Relaxed structures: Pm-3m HoHg(110) on P3m1 CuScS2(11-20)

6 cells of HoHg(110) on 3 of CuScS2(11-20), with [1-11] along [1-100]; the film is strained by +1.8% and +0.1% in the plane and −0.6% along its normal. The learned potential PET-MAD placed the film on the substrate, for up to three pairs of terminations. DFT then relaxed up to 6 Å on each side of the interface, with the rest of the substrate held and the rest of the film rigid, and the same atoms of each slab alone.

The interface (36 Cu, 30 Hg, 30 Ho, 72 S and 36 Sc atoms), relaxed in r2SCAN+rVV10:
204
Lattice="0 6.4514 0 -17.9472 0 0 0 0 48" pbc="T T F"
S -15.703 3.056 7.284
S -9.72 3.056 7.284
S -3.738 3.056 7.284
S -12.995 5.465 7.358
S -7.013 5.465 7.358
S -1.03 5.465 7.358
Sc -14.409 1.044 7.733
Sc -8.426 1.044 7.733
Sc -2.444 1.044 7.733
Cu -17.715 3.691 7.945
Cu -11.732 3.691 7.945
Cu -5.75 3.691 7.945
Sc -14.449 4.257 9.113
Sc -8.466 4.257 9.113
Sc -2.484 4.257 9.113
Cu -12.075 6.39 9.231
Cu -6.093 6.39 9.231
Cu -0.111 6.39 9.231
S -12.825 2.169 9.28
S -6.843 2.169 9.28
S -0.861 2.169 9.28
S -15.807 6.4 9.37
S -9.824 6.4 9.37
S -3.842 6.4 9.37
S -15.737 3.226 11.137
S -9.754 3.226 11.137
S -3.772 3.226 11.137
Sc -14.412 1.073 11.213
Sc -8.43 1.073 11.213
Sc -2.447 1.073 11.213
Cu -12 3.249 11.17
Cu -6.017 3.249 11.17
Cu -0.035 3.249 11.17
S -12.894 5.377 11.161
S -6.911 5.377 11.161
S -0.929 5.377 11.161
S -15.767 0 13.01
Cu -12.035 0 13.01
S -9.785 0 13.01
Cu -6.053 0 13.01
S -3.802 0 13.01
Cu -0.07 0 13.01
S -12.864 2.151 13.01
S -6.881 2.151 13.01
S -0.899 2.151 13.01
Sc -14.418 4.301 13.01
Sc -8.435 4.301 13.01
Sc -2.453 4.301 13.01
Sc -14.418 1.075 14.873
Sc -8.435 1.075 14.873
Sc -2.453 1.075 14.873
S -15.767 3.226 14.873
Cu -12.035 3.226 14.873
S -9.785 3.226 14.873
Cu -6.053 3.226 14.873
S -3.802 3.226 14.873
Cu -0.07 3.226 14.873
S -12.864 5.376 14.873
S -6.881 5.376 14.873
S -0.899 5.376 14.873
S -15.767 0 16.735
Cu -12.035 0 16.735
S -9.785 0 16.735
Cu -6.053 0 16.735
S -3.802 0 16.735
Cu -0.07 0 16.735
S -12.864 2.151 16.735
S -6.881 2.151 16.735
S -0.899 2.151 16.735
Sc -14.418 4.301 16.735
Sc -8.435 4.301 16.735
Sc -2.453 4.301 16.735
Sc -14.418 1.075 18.598
Sc -8.435 1.075 18.598
Sc -2.453 1.075 18.598
S -15.767 3.226 18.598
Cu -12.035 3.226 18.598
S -9.785 3.226 18.598
Cu -6.053 3.226 18.598
S -3.802 3.226 18.598
Cu -0.07 3.226 18.598
S -12.864 5.376 18.598
S -6.881 5.376 18.598
S -0.899 5.376 18.598
S -15.767 0 20.46
Cu -12.035 0 20.46
S -9.785 0 20.46
Cu -6.053 0 20.46
S -3.802 0 20.46
Cu -0.07 0 20.46
S -12.864 2.151 20.46
S -6.881 2.151 20.46
S -0.899 2.151 20.46
Sc -14.418 4.301 20.46
Sc -8.435 4.301 20.46
Sc -2.453 4.301 20.46
Sc -14.418 1.075 22.322
Sc -8.435 1.075 22.322
Sc -2.453 1.075 22.322
S -15.767 3.226 22.322
Cu -12.035 3.226 22.322
S -9.785 3.226 22.322
Cu -6.053 3.226 22.322
S -3.802 3.226 22.322
Cu -0.07 3.226 22.322
S -12.864 5.376 22.322
S -6.881 5.376 22.322
S -0.899 5.376 22.322
Cu -11.996 0.041 24.121
S -6.889 2.054 24.127
Cu -0.081 0.08 24.175
S -12.87 2.148 24.183
S -0.881 2.265 24.217
Sc -8.39 4.184 24.172
Sc -14.412 4.291 24.18
Sc -2.457 4.401 24.168
S -9.758 6.325 24.155
S -15.765 6.446 24.199
Cu -5.997 6.391 24.177
S -3.755 0.122 24.262
Cu -5.976 3.014 25.974
Cu -11.957 3.221 26.014
Cu -0.027 3.511 25.966
S -6.781 5.204 25.977
S -12.772 5.392 25.962
Sc -8.469 0.758 26.115
Sc -14.397 1.028 26.066
Sc -2.405 1.346 26.11
S -9.721 2.966 26.053
S -15.734 3.202 26.107
S -3.787 3.428 26.068
S -0.913 5.649 26.145
S -6.785 1.787 27.716
Sc -8.111 3.889 27.734
Sc -14.186 4.323 27.736
Sc -2.586 4.754 27.839
S -12.76 2.107 27.881
S -0.845 2.622 27.926
S -15.82 6.326 27.938
S -9.727 5.862 27.965
S -3.75 0.525 28.148
Cu -6.107 5.959 28.072
Cu -12.055 6.18 28.076
Cu -0.282 0.317 28.303
Ho -17.139 4.376 29.479
Ho -11.305 3.716 29.613
Ho -14.245 0.895 29.912
Ho -5.548 1.396 30.098
Ho -2.231 2.16 30.138
Hg -5.687 4.458 30.204
Ho -8.371 5.912 30.29
Hg -8.591 2.655 30.452
Hg -1.707 5.597 30.463
Hg -11.397 0.216 30.624
Hg -17.16 1.471 30.629
Hg -14.311 4.037 30.575
Hg -15.813 5.981 32.514
Hg -12.817 2.149 32.569
Ho -3.782 5.078 32.556
Hg -0.788 3.845 32.74
Hg -9.832 4.391 32.701
Hg -3.831 1.872 32.792
Hg -6.66 6.297 32.824
Ho -9.836 1.222 32.871
Ho -15.805 2.866 32.855
Ho -6.801 3.14 32.861
Ho -12.816 5.267 32.883
Ho -0.8 0.651 32.967
Ho -14.296 0.912 35.361
Ho -5.323 0.912 35.361
Hg -17.287 1.987 35.361
Hg -8.314 1.987 35.361
Ho -11.305 3.062 35.361
Ho -2.331 3.062 35.361
Hg -14.296 4.137 35.361
Hg -5.323 4.137 35.361
Ho -17.287 5.213 35.361
Ho -8.314 5.213 35.361
Hg -11.305 6.288 35.361
Hg -2.331 6.288 35.361
Ho -9.81 0.909 37.979
Ho -0.837 0.909 37.979
Hg -12.793 1.992 37.995
Hg -3.82 1.992 37.995
Ho -15.793 3.059 37.979
Ho -6.819 3.059 37.979
Hg -9.802 4.142 37.995
Hg -0.829 4.142 37.995
Ho -12.802 5.21 37.979
Ho -3.828 5.21 37.979
Hg -15.785 6.293 37.995
Hg -6.811 6.293 37.995
Ho -14.29 0.914 40.579
Ho -5.317 0.914 40.579
Hg -17.281 1.988 40.607
Hg -8.307 1.988 40.607
Ho -11.299 3.064 40.579
Ho -2.325 3.064 40.579
Hg -14.29 4.138 40.607
Hg -5.316 4.138 40.607
Ho -17.282 5.215 40.579
Ho -8.308 5.215 40.579
Hg -11.299 6.289 40.607
Hg -2.325 6.289 40.607

The strained slab of Pm-3m HoHg(110) alone (30 Hg and 30 Ho atoms), relaxed in r2SCAN+rVV10:
60
Lattice="0 6.4514 0 -17.9472 0 0 0 0 24" pbc="T T F"
Ho -14.254 0.905 6.913
Ho -5.285 0.91 6.914
Ho -11.267 3.061 6.913
Ho -2.289 3.055 6.914
Ho -17.249 5.212 6.913
Ho -8.272 5.204 6.913
Hg -17.245 1.983 6.967
Hg -8.275 1.982 6.968
Hg -14.257 4.133 6.968
Hg -5.28 4.133 6.967
Hg -11.262 6.284 6.967
Hg -2.292 6.284 6.968
Hg -12.761 1.982 9.403
Hg -3.787 1.982 9.403
Hg -9.77 4.131 9.404
Hg -0.796 4.134 9.403
Hg -15.752 6.283 9.404
Hg -6.779 6.281 9.403
Ho -9.77 0.906 9.471
Ho -0.796 0.909 9.475
Ho -15.752 3.058 9.471
Ho -6.779 3.057 9.475
Ho -12.761 5.209 9.475
Ho -3.788 5.208 9.471
Ho -14.257 0.908 12.004
Ho -5.284 0.908 12.004
Hg -17.249 1.984 12.004
Hg -8.275 1.984 12.004
Ho -11.266 3.059 12.004
Ho -2.293 3.059 12.004
Hg -14.257 4.134 12.004
Hg -5.284 4.134 12.004
Ho -17.249 5.209 12.004
Ho -8.275 5.209 12.004
Hg -11.266 6.285 12.004
Hg -2.293 6.285 12.004
Ho -9.772 0.905 14.622
Ho -0.798 0.905 14.622
Hg -12.755 1.988 14.638
Hg -3.781 1.988 14.638
Ho -15.754 3.056 14.622
Ho -6.781 3.056 14.622
Hg -9.764 4.139 14.638
Hg -0.79 4.139 14.638
Ho -12.763 5.206 14.622
Ho -3.789 5.206 14.622
Hg -15.746 6.29 14.638
Hg -6.772 6.29 14.638
Ho -14.252 0.91 17.222
Ho -5.278 0.91 17.222
Ho -11.26 3.061 17.222
Ho -2.287 3.061 17.222
Ho -17.243 5.211 17.222
Ho -8.269 5.211 17.222
Hg -17.242 1.984 17.25
Hg -8.269 1.984 17.25
Hg -14.251 4.135 17.25
Hg -5.278 4.135 17.25
Hg -11.26 6.285 17.25
Hg -2.286 6.285 17.25
